Relaxed structures from a DFT study of an O vacancy near the interface of amorphous HfO2 on amorphous InGaZn4O7

They can include metastable forms and reference structures, such as a clean host or a free molecule. Learned potentials proposed many of the starting structures, and made any amorphous part.

A periodic cell (Ga11Hf40In11O156Zn44), relaxed in r2SCAN:
262
Lattice="11 0 0 0 11 0 0 0 26.5684" pbc="T T T"
O 4.334 8.627 0.122
O 10.996 7.017 0.425
O 3.037 6.394 0.616
O 9.738 9.428 0.781
O 6.728 8.952 0.944
In 1.461 2.437 0.965
Zn 7.379 7.111 1.074
Zn 0.11 10.756 1.131
O 1.914 9.959 1.181
O 6.207 5.566 1.275
Zn 5.896 1.829 1.523
O 1.241 4.42 1.521
Zn 2.888 8.314 1.476
In 8.008 10.463 1.578
O 5.205 10.998 1.555
Zn 4.454 5.947 1.997
O 10.84 1.506 2.087
Zn 10.188 7.829 2.112
Zn 3.333 0.011 2.153
O 7.804 1.423 2.235
O 2.632 1.787 2.55
O 5.357 3.313 2.585
Zn 5.565 9.078 2.619
O 8.9 4.108 2.651
Zn 6.929 4.386 2.689
O 8.443 7.231 2.723
Ga 9.271 2.343 2.809
O 4.226 7.758 2.856
Zn 1.445 5.158 3.265
O 3.428 5.393 3.599
O 0.105 6.533 3.579
O 7.069 9.95 3.576
Zn 0.963 1.824 3.795
In 3.728 3.203 3.803
O 10.27 9.191 3.833
O 4.003 10.502 3.977
In 9.044 5.708 4.108
Zn 5.79 0.226 4.388
O 9.928 1.87 4.537
O 1.696 3.517 4.454
O 2.181 8.348 4.508
Zn 8.253 8.733 4.507
O 7.098 4.872 4.605
Ga 3.582 6.997 4.635
Ga 0.39 7.97 4.728
Zn 10.149 10.929 4.719
O 5.048 2.027 5.02
O 1.264 0.267 5.11
Ga 2.742 10.003 5.167
Zn 6.39 3.345 5.472
O 8.295 7.19 5.641
O 5.07 7.374 5.655
O 10.073 4.964 5.842
Zn 1.061 4.679 5.948
Zn 9.563 3.076 6.127
Zn 6.534 6.129 6.083
O 8.891 10.331 6.077
O 2.415 6.098 6.217
O 6.011 10.825 6.38
O 0.106 7.931 6.543
Ga 1.176 1.334 6.665
O 7.775 2.397 6.725
Zn 5.381 8.958 6.708
Zn 4.685 1.3 6.774
Ga 7.706 0.478 6.911
O 0.456 2.987 6.944
O 5.352 4.479 6.855
O 3.289 9.443 6.874
In 9.482 6.557 7.312
O 2.856 1.093 7.393
Zn 10.22 9.551 7.36
Zn 3.716 5.274 7.468
Zn 2.003 7.664 7.523
O 0.063 0.307 7.724
O 7.648 5.506 7.925
O 6.362 8.318 8.316
In 6.607 3.621 8.389
O 5.221 2.005 8.521
Ga 2.676 10.436 8.457
O 7.73 0.255 8.734
Zn 0.635 3.868 8.735
O 10.688 5.559 8.754
O 3.472 6.883 8.822
O 9.418 8.376 8.75
O 1.459 9.076 8.84
O 2.6 4.134 8.861
Zn 3.314 2.35 9.205
Zn 4.638 8.335 9.374
Ga 0.243 0.913 9.465
Zn 5.788 0.491 9.554
In 6.729 6.427 9.553
O 4.217 10.232 9.579
O 2.053 0.753 9.829
In 7.721 9.319 9.778
O 10.727 2.589 9.896
O 5.32 4.896 10.023
In 10.932 8.905 10.289
Zn 8.271 1.37 10.399
O 7.359 3.121 10.424
In 3.259 5.486 10.42
O 10.13 10.854 10.423
Ga 10.268 5.886 10.485
O 6.059 7.987 10.819
O 8.408 6.116 10.883
O 4.002 2.143 11.077
O 0.522 7.089 11.126
O 6.921 10.975 11.084
Zn 5.546 3.361 11.328
In 3.365 0.012 11.486
O 8.917 8.856 11.538
Zn 8.385 4.27 11.648
Zn 10.792 2.631 11.849
O 10.383 4.549 11.788
O 1.623 9.814 11.954
O 2.23 4.609 12.113
O 3.693 6.872 12.125
Zn 2.063 7.954 12.154
Zn 9.357 10.628 12.235
O 9.087 1.616 12.28
Zn 2.71 2.695 12.473
Zn 8.224 7.351 12.519
Ga 5.163 7.958 12.458
O 4.672 9.728 12.599
Zn 6.343 10.773 12.9
Zn 0.564 5.525 13.06
O 0.976 1.829 13.198
O 5.123 4.029 13.15
O 3.687 0.971 13.466
Zn 3.511 5.222 13.526
O 6.447 7.063 13.466
O 8.158 4.137 13.612
Zn 1.04 10.841 13.563
O 6.516 1.614 13.729
Ga 8.229 2.292 13.801
O 9.516 6.679 13.847
O 1.322 7.261 13.817
O 10.178 10.072 13.933
Zn 6.427 5.077 14.061
Zn 10.633 8.193 14.267
O 7.03 9.656 14.352
O 2.977 3.264 14.496
Hf 4.819 2.263 14.639
Zn 4.035 10.337 14.625
O 10.985 4.359 14.716
O 4.387 8.363 14.875
O 9.205 1.535 15.15
Hf 1.135 2.794 15.113
O 2.067 10.017 15.063
Hf 9.256 5.297 15.313
O 3.108 5.908 15.337
Hf 8.636 10.41 15.351
Hf 2.493 7.841 15.454
Hf 6.418 7.874 15.536
O 7.25 5.939 15.66
O 4.75 0.748 16.023
O 5.269 3.818 15.955
O 8.444 8.35 15.981
O 0.512 8.193 16.149
O 0.662 1.258 16.249
O 8.244 3.816 16.298
O 7.502 0.512 16.625
O 9.99 10.148 16.807
O 2.009 3.403 16.899
Hf 3.552 4.704 16.903
Hf 1.12 10.353 16.931
O 5.305 6.513 17.038
O 9.813 6.058 17.109
O 5.849 9.082 17.057
Hf 8.8 2.104 17.203
O 2.728 8.684 17.334
Hf 6.663 4.709 17.434
Hf 9.92 8.055 17.381
Hf 5.778 0.048 17.643
O 10.369 3.534 18.012
O 2.045 0.515 18.238
O 2.945 6.07 18.245
Hf 4.377 7.851 18.269
Hf 1.008 2.191 18.431
O 7.307 2.814 18.378
O 10.095 1.122 18.475
O 4.912 4.224 18.451
O 8.494 8.58 18.744
O 7.765 5.748 18.841
O 0.108 9.442 18.772
O 4.604 9.844 18.929
O 7.364 0.202 19.086
O 5.007 1.463 19.169
Hf 9.665 5.026 19.183
O 0.39 6.789 19.341
O 2.309 3.612 19.396
Hf 9.193 10.515 19.382
O 5.742 7.418 19.803
Hf 4.23 3.196 20.044
Hf 1.923 5.538 20.003
Hf 1.252 8.611 20.149
O 3.024 7.579 20.275
Hf 7.767 7.608 20.321
Hf 7.248 1.935 20.402
O 8.767 3.49 20.376
O 0.762 1.758 20.522
Hf 4.275 10.947 20.485
O 0.057 4.524 20.695
O 2.259 10.31 20.684
O 9.043 0.889 20.925
O 9.165 6.361 20.986
O 5.939 3.426 21.076
O 8.912 9.305 21.07
O 3.636 5.047 21.157
O 3.449 1.659 21.336
O 6.074 0.477 21.397
Hf 10.175 2.539 21.449
Hf 4.763 7.399 21.597
O 0.31 8.681 21.89
O 4.585 9.436 21.857
Hf 1.8 0.732 22.075
O 1.388 6.145 22.135
O 6.779 8.215 22.116
Hf 10.319 5.65 22.477
O 5.932 5.975 22.509
O 7.695 2.446 22.639
Hf 9.739 9.954 22.841
O 10.884 0.963 22.888
Hf 6.209 10.169 22.908
O 1.715 3.345 22.995
Hf 6.539 4.084 22.968
O 10.244 3.743 23.111
Hf 2.956 4.785 23.092
O 3.55 7.227 23.261
O 2.147 9.906 23.273
Hf 1.559 7.917 23.422
O 8.075 10.873 23.444
O 8.316 5.465 23.474
O 4.597 3.594 23.658
O 8.824 8.38 23.777
O 2.271 1.178 24.049
Hf 7.146 7.134 24.032
O 10.919 6.79 24.187
O 5.599 0.628 24.261
Hf 0.529 2.455 24.542
O 5.896 8.841 24.544
Hf 7.718 1.506 24.644
O 10.913 9.598 24.582
O 2.461 5.68 24.823
Zn 9.108 4.147 24.893
Hf 4.003 2.042 24.979
O 9.533 2.023 25.03
O 7.187 3.551 24.953
O 5.627 6.101 25.141
O 2.132 8.338 25.312
Hf 1.927 10.428 25.263
Hf 3.931 7.162 25.429
O 10.929 4.157 25.632
Hf 9.918 8.079 25.572
O 2.349 3.061 25.747
O 8.208 7.055 25.847
O 3.698 0.182 25.91
O 0.749 0.912 26.115
O 7.318 0.299 26.244
Hf 5.528 10.19 26.181
Zn 5.951 4.451 26.257
O 5.163 2.659 26.43
Hf 1.193 5.525 26.444

A periodic cell (Ga11Hf40In11O156Zn44, charge +1, net moment 1 μB), relaxed in r2SCAN:
262
Lattice="11 0 0 0 11 0 0 0 26.5684" pbc="T T T"
O 4.348 8.639 0.14
O 0.009 7.035 0.437
O 3.044 6.415 0.631
O 9.747 9.442 0.799
O 6.742 8.962 0.95
In 1.469 2.451 0.974
Zn 7.388 7.12 1.08
Zn 0.121 10.768 1.135
O 1.923 9.973 1.201
O 6.215 5.574 1.286
Zn 5.908 1.84 1.525
O 1.257 4.432 1.538
Zn 2.893 8.327 1.482
O 5.216 0.009 1.567
In 8.015 10.477 1.583
Zn 4.464 5.969 2.002
O 10.85 1.517 2.102
Zn 10.194 7.839 2.119
Zn 3.343 0.025 2.158
O 7.815 1.431 2.25
O 2.642 1.8 2.559
O 5.377 3.316 2.604
Zn 5.574 9.089 2.614
O 8.909 4.116 2.673
Zn 6.94 4.399 2.699
O 8.451 7.241 2.736
Ga 9.282 2.351 2.82
O 4.235 7.774 2.873
Zn 1.46 5.174 3.276
O 3.442 5.408 3.613
O 0.113 6.542 3.596
O 7.076 9.96 3.584
Zn 0.974 1.837 3.801
In 3.737 3.216 3.802
O 10.275 9.204 3.854
O 4.006 10.519 3.987
In 9.05 5.72 4.121
Zn 5.794 0.233 4.39
O 1.712 3.528 4.466
O 2.188 8.359 4.529
Zn 8.257 8.743 4.514
O 9.938 1.879 4.551
O 7.104 4.884 4.621
Ga 3.595 7.016 4.641
Ga 0.396 7.981 4.74
Zn 10.153 10.941 4.738
O 5.049 2.039 5.031
O 1.277 0.283 5.116
Ga 2.749 10.017 5.176
Zn 6.388 3.356 5.476
O 8.296 7.203 5.654
O 5.069 7.384 5.682
O 10.073 4.975 5.856
Zn 1.062 4.694 5.953
Zn 9.565 3.087 6.135
Zn 6.536 6.141 6.094
O 8.892 10.349 6.094
O 2.412 6.108 6.235
O 6.016 10.835 6.382
O 0.105 7.941 6.552
Ga 1.185 1.35 6.667
O 7.776 2.412 6.735
Zn 5.382 8.974 6.726
Zn 4.687 1.302 6.779
Ga 7.703 0.492 6.928
O 0.465 3.001 6.942
O 5.351 4.49 6.863
O 3.297 9.47 6.886
In 9.479 6.575 7.323
O 2.86 1.117 7.409
Zn 10.222 9.559 7.376
Zn 3.718 5.29 7.479
Zn 1.999 7.673 7.536
O 0.075 0.312 7.713
O 7.639 5.522 7.941
O 6.362 8.337 8.334
In 6.599 3.639 8.401
O 5.23 2.015 8.515
Ga 2.668 10.454 8.468
O 7.716 0.267 8.745
Zn 0.635 3.885 8.735
O 10.696 5.581 8.749
O 3.481 6.899 8.829
O 9.421 8.384 8.759
O 1.454 9.091 8.838
O 2.601 4.146 8.874
Zn 3.316 2.359 9.207
Zn 4.636 8.356 9.402
Ga 0.229 0.924 9.453
Zn 5.756 0.522 9.598
In 6.729 6.448 9.571
O 4.196 10.245 9.599
O 2.034 0.768 9.838
O 10.671 2.598 9.833
In 7.724 9.338 9.787
O 5.327 4.903 10.024
In 10.952 8.93 10.317
Zn 8.261 1.365 10.411
O 7.36 3.127 10.417
In 3.266 5.51 10.43
O 10.109 10.865 10.403
Ga 10.27 5.918 10.479
O 6.043 7.991 10.832
O 8.411 6.127 10.879
O 4.044 2.11 11.054
O 0.528 7.105 11.123
O 6.902 10.975 11.088
Zn 5.554 3.362 11.335
O 8.921 8.865 11.528
In 3.315 10.989 11.515
Zn 8.391 4.279 11.64
Zn 10.765 2.639 11.783
O 10.387 4.557 11.75
O 1.573 9.801 11.972
O 2.25 4.601 12.083
O 3.684 6.871 12.126
Zn 2.049 7.955 12.217
Zn 9.396 10.63 12.242
O 9.077 1.606 12.282
Zn 2.722 2.687 12.404
Zn 8.247 7.369 12.531
Ga 5.159 7.939 12.495
O 4.663 9.711 12.61
Zn 6.342 10.762 12.909
O 1.002 1.846 13.017
Zn 0.558 5.466 13.066
O 5.122 4.008 13.155
O 6.483 7.045 13.442
O 3.668 0.941 13.459
Zn 3.493 5.178 13.548
O 8.155 4.12 13.59
O 6.517 1.601 13.747
Zn 1.036 10.873 13.68
Ga 8.234 2.279 13.815
O 1.339 7.149 13.839
O 9.515 6.66 13.858
O 10.167 10.015 13.922
Zn 6.435 5.08 14.011
Zn 10.673 8.149 14.277
O 7.038 9.633 14.34
O 2.951 3.232 14.452
Hf 4.796 2.227 14.636
Zn 4.05 10.255 14.6
O 10.934 4.287 14.672
O 4.426 8.23 14.841
Hf 1.123 2.706 15.003
O 2.152 9.762 14.961
O 9.227 1.54 15.172
Hf 9.251 5.264 15.31
Hf 8.647 10.378 15.345
O 3.118 5.781 15.382
Hf 2.519 7.726 15.484
Hf 6.416 7.843 15.541
O 0.854 0.877 15.638
O 7.227 5.906 15.631
O 4.727 0.691 16
O 5.18 3.748 16.007
O 8.438 8.335 15.997
O 0.53 8.112 16.164
O 8.193 3.804 16.29
O 7.487 0.493 16.601
O 10.034 10.099 16.763
Hf 1.156 10.269 16.825
O 1.881 3.243 16.852
Hf 3.441 4.558 16.96
O 5.825 9.082 17.046
O 9.795 6.035 17.111
O 5.361 6.533 17.074
Hf 8.722 2.101 17.208
O 2.744 8.685 17.329
Hf 6.612 4.734 17.42
Hf 9.923 8.035 17.388
Hf 5.761 0.037 17.629
O 10.328 3.527 18.022
O 1.9 0.589 18.091
O 2.916 6.065 18.199
Hf 4.387 7.852 18.271
O 10.096 1.107 18.377
O 7.26 2.824 18.394
Hf 0.933 2.227 18.543
O 4.879 4.239 18.472
O 8.489 8.588 18.744
O 7.744 5.745 18.841
O 0.09 9.445 18.778
O 4.594 9.853 18.936
O 7.371 0.217 19.061
O 4.985 1.466 19.171
Hf 9.635 5.032 19.185
O 2.325 3.652 19.328
O 0.387 6.809 19.34
Hf 9.2 10.514 19.367
O 5.742 7.435 19.816
Hf 1.92 5.571 19.991
Hf 4.23 3.207 20.065
Hf 1.251 8.636 20.14
O 3.024 7.578 20.261
Hf 7.764 7.623 20.324
Hf 7.244 1.937 20.385
O 8.752 3.505 20.378
Hf 4.281 10.958 20.496
O 0.733 1.791 20.561
O 0.053 4.53 20.695
O 2.252 10.349 20.653
O 9.053 0.906 20.884
O 9.162 6.373 20.983
O 5.941 3.42 21.09
O 8.906 9.323 21.071
O 3.622 5.044 21.158
O 3.434 1.673 21.34
O 6.084 0.487 21.399
Hf 10.121 2.564 21.501
Hf 4.766 7.413 21.605
O 0.314 8.7 21.888
O 4.586 9.448 21.869
Hf 1.792 0.74 22.092
O 1.387 6.167 22.137
O 6.779 8.222 22.128
Hf 10.329 5.677 22.473
O 5.925 5.979 22.519
O 7.76 2.473 22.631
Hf 9.743 9.956 22.845
O 10.875 0.971 22.903
Hf 6.217 10.18 22.915
O 1.72 3.365 23.016
Hf 6.556 4.094 22.964
O 10.254 3.78 23.139
Hf 2.965 4.802 23.102
O 3.548 7.237 23.265
O 2.147 9.927 23.264
Hf 1.56 7.934 23.424
O 8.083 10.891 23.441
O 8.315 5.482 23.476
O 4.607 3.607 23.664
O 8.826 8.394 23.788
Hf 7.148 7.142 24.041
O 2.277 1.194 24.056
O 10.925 6.807 24.194
O 5.612 0.648 24.264
Hf 0.539 2.477 24.559
O 5.895 8.856 24.553
O 10.924 9.605 24.587
Hf 7.735 1.517 24.651
O 2.47 5.696 24.838
O 7.191 3.559 24.949
Zn 9.114 4.17 24.903
O 9.543 2.042 25.045
Hf 4.015 2.059 24.985
O 5.633 6.119 25.156
O 2.151 8.363 25.31
Hf 1.935 10.447 25.262
Hf 3.937 7.182 25.436
Hf 9.926 8.09 25.581
O 10.935 4.17 25.658
O 2.357 3.073 25.76
O 3.708 0.193 25.913
O 8.218 7.061 25.856
O 0.759 0.924 26.128
Hf 5.536 10.202 26.186
O 7.327 0.314 26.252
Zn 5.957 4.465 26.257
O 5.169 2.675 26.441
Hf 1.204 5.538 26.458

A periodic cell (Ga11Hf40In11O156Zn44, charge +2), relaxed in r2SCAN:
262
Lattice="11 0 0 0 11 0 0 0 26.5684" pbc="T T T"
O 4.35 8.645 0.155
O 0.015 7.042 0.447
O 3.043 6.425 0.639
O 9.745 9.447 0.815
O 6.748 8.963 0.946
In 1.466 2.456 0.971
Zn 7.389 7.122 1.077
Zn 0.122 10.771 1.127
O 1.917 9.976 1.23
O 6.217 5.576 1.299
Zn 5.915 1.84 1.515
O 1.261 4.436 1.543
Zn 2.883 8.328 1.474
O 5.219 0.008 1.579
In 8.011 10.484 1.576
Zn 4.463 5.984 1.998
O 10.853 1.518 2.111
Zn 10.195 7.838 2.115
Zn 3.343 0.029 2.153
O 7.82 1.428 2.269
O 2.642 1.808 2.558
O 5.397 3.302 2.626
Zn 5.569 9.097 2.59
O 8.914 4.115 2.688
Zn 6.946 4.404 2.702
O 8.454 7.243 2.749
Ga 9.288 2.35 2.825
O 4.233 7.783 2.883
Zn 1.468 5.177 3.275
O 3.448 5.412 3.62
O 0.117 6.538 3.611
O 7.073 9.956 3.585
Zn 0.979 1.838 3.8
In 3.738 3.216 3.789
O 10.272 9.203 3.868
O 3.996 10.533 3.995
In 9.055 5.717 4.127
Zn 5.789 0.225 4.385
O 1.722 3.526 4.475
O 2.186 8.359 4.549
Zn 8.251 8.718 4.48
O 9.943 1.879 4.56
O 7.109 4.881 4.632
Ga 3.603 7.028 4.633
Ga 0.394 7.98 4.748
Zn 10.145 10.94 4.742
O 5.04 2.039 5.036
O 1.275 0.287 5.121
Ga 2.745 10.022 5.18
Zn 6.376 3.356 5.467
O 8.294 7.202 5.658
O 5.061 7.381 5.702
O 10.069 4.972 5.864
Zn 1.059 4.691 5.957
Zn 9.56 3.085 6.138
Zn 6.535 6.141 6.094
O 8.892 10.367 6.106
O 2.4 6.105 6.25
O 6.015 10.837 6.38
O 0.095 7.941 6.557
Ga 1.18 1.351 6.671
O 7.768 2.418 6.738
Zn 5.38 8.979 6.735
Zn 4.681 1.294 6.777
Ga 7.697 0.497 6.936
O 0.461 2.999 6.944
O 5.345 4.49 6.862
O 3.3 9.482 6.888
In 9.473 6.578 7.327
O 2.856 1.126 7.413
Zn 10.211 9.561 7.381
Zn 3.719 5.299 7.48
Zn 1.992 7.67 7.541
O 0.081 0.307 7.718
O 7.626 5.526 7.947
O 6.358 8.341 8.342
In 6.582 3.648 8.404
O 5.231 2.015 8.507
Ga 2.662 10.455 8.47
Zn 0.635 3.885 8.739
O 10.686 5.576 8.744
O 7.71 0.27 8.75
O 3.486 6.9 8.834
O 9.411 8.381 8.759
O 1.451 9.087 8.835
O 2.6 4.148 8.873
Zn 3.313 2.359 9.205
Zn 4.633 8.359 9.421
Ga 0.226 0.921 9.458
Zn 5.742 0.536 9.615
In 6.729 6.455 9.582
O 4.192 10.247 9.596
O 2.031 0.766 9.839
O 10.671 2.596 9.828
In 7.72 9.343 9.795
O 5.329 4.901 10.01
In 10.952 8.93 10.321
Zn 8.253 1.362 10.418
O 7.358 3.128 10.403
In 3.268 5.51 10.432
O 10.102 10.859 10.396
Ga 10.267 5.917 10.477
O 6.04 7.987 10.841
O 8.41 6.124 10.874
O 4.055 2.103 11.039
O 0.53 7.101 11.107
O 6.891 10.973 11.087
Zn 5.557 3.362 11.338
O 8.918 8.862 11.521
In 3.307 10.982 11.517
Zn 8.39 4.277 11.64
O 10.388 4.554 11.739
Zn 10.763 2.637 11.782
O 1.564 9.79 11.955
O 2.255 4.593 12.066
O 3.683 6.871 12.11
Zn 2.046 7.95 12.22
Zn 9.401 10.627 12.244
O 9.072 1.602 12.274
Zn 2.729 2.677 12.397
Zn 8.252 7.37 12.539
Ga 5.153 7.933 12.519
O 4.661 9.708 12.598
Zn 6.336 10.761 12.914
O 1.005 1.835 12.997
O 5.12 4.01 13.145
Zn 0.544 5.46 13.07
O 3.67 0.935 13.445
O 6.492 7.034 13.436
O 8.151 4.112 13.578
Zn 3.482 5.163 13.552
O 6.514 1.603 13.737
Zn 1.034 10.864 13.68
Ga 8.234 2.274 13.819
O 9.526 6.648 13.849
O 1.344 7.132 13.833
O 10.17 10 13.912
Zn 6.434 5.072 14.014
Zn 10.68 8.137 14.289
O 7.051 9.625 14.325
O 2.948 3.222 14.432
Hf 4.794 2.223 14.636
Zn 4.05 10.249 14.596
O 10.928 4.272 14.659
O 4.437 8.213 14.807
O 2.157 9.741 14.94
Hf 1.122 2.694 14.993
O 9.235 1.53 15.164
Hf 9.253 5.259 15.314
Hf 8.655 10.369 15.344
O 3.12 5.765 15.382
Hf 2.529 7.713 15.481
Hf 6.424 7.836 15.541
O 0.871 0.857 15.612
O 7.232 5.899 15.626
O 4.726 0.683 15.989
O 5.173 3.744 16.002
O 8.444 8.328 15.997
O 0.543 8.094 16.163
O 8.193 3.793 16.277
O 7.49 0.486 16.593
O 10.054 10.086 16.748
O 1.875 3.233 16.837
Hf 1.171 10.26 16.817
Hf 3.434 4.55 16.973
O 5.822 9.084 17.032
O 9.799 6.03 17.109
O 5.37 6.538 17.069
Hf 8.721 2.095 17.207
O 2.761 8.69 17.31
Hf 6.614 4.731 17.419
Hf 9.935 8.031 17.393
Hf 5.764 0.036 17.625
O 10.325 3.523 18.022
O 1.9 0.59 18.08
O 2.919 6.074 18.193
Hf 4.394 7.853 18.269
O 10.099 1.1 18.369
O 7.263 2.826 18.391
Hf 0.933 2.226 18.539
O 4.884 4.241 18.47
O 8.496 8.589 18.744
O 7.745 5.742 18.835
O 0.096 9.446 18.777
O 4.604 9.853 18.935
O 7.376 0.222 19.056
O 4.987 1.468 19.168
Hf 9.634 5.029 19.185
O 2.331 3.662 19.304
O 0.386 6.813 19.335
Hf 9.203 10.515 19.37
O 5.746 7.436 19.817
Hf 1.921 5.576 19.986
Hf 4.231 3.209 20.065
Hf 1.25 8.639 20.145
O 3.023 7.58 20.26
Hf 7.767 7.628 20.326
Hf 7.246 1.938 20.384
O 8.752 3.505 20.38
Hf 4.283 10.961 20.492
O 0.736 1.797 20.558
O 0.056 4.534 20.696
O 2.253 10.353 20.651
O 9.057 0.908 20.886
O 9.162 6.373 20.983
O 5.942 3.423 21.089
O 8.905 9.325 21.075
O 3.618 5.042 21.157
O 3.436 1.677 21.336
O 6.085 0.488 21.399
Hf 10.124 2.568 21.501
Hf 4.766 7.418 21.605
O 0.313 8.704 21.894
O 4.584 9.452 21.868
Hf 1.794 0.747 22.089
O 1.387 6.174 22.139
O 6.779 8.226 22.134
Hf 10.331 5.681 22.472
O 5.919 5.983 22.528
O 7.758 2.473 22.636
Hf 9.741 9.962 22.847
O 10.878 0.977 22.904
Hf 6.213 10.183 22.915
O 1.72 3.374 23.018
Hf 6.554 4.097 22.963
O 10.253 3.785 23.141
Hf 2.967 4.809 23.102
O 3.549 7.244 23.266
O 2.146 9.934 23.262
Hf 1.562 7.938 23.426
O 8.08 10.89 23.448
O 8.314 5.486 23.478
O 4.607 3.611 23.668
O 8.828 8.395 23.792
Hf 7.149 7.144 24.042
O 2.28 1.202 24.057
O 10.931 6.808 24.205
O 5.606 0.647 24.272
Hf 7.736 1.524 24.648
Hf 0.538 2.485 24.557
O 5.884 8.858 24.558
O 10.922 9.613 24.595
O 2.478 5.704 24.845
Zn 9.112 4.176 24.904
O 9.543 2.045 25.047
Hf 4.014 2.066 24.989
O 7.188 3.563 24.951
O 5.637 6.127 25.169
O 2.156 8.375 25.313
Hf 1.932 10.456 25.253
Hf 3.942 7.194 25.435
Hf 9.93 8.09 25.578
O 10.932 4.174 25.665
O 2.354 3.082 25.761
O 3.702 0.199 25.927
O 8.223 7.061 25.861
O 0.76 0.93 26.134
Hf 5.53 10.208 26.179
O 7.315 0.332 26.264
Zn 5.955 4.473 26.255
O 5.16 2.687 26.454
Hf 1.205 5.541 26.455
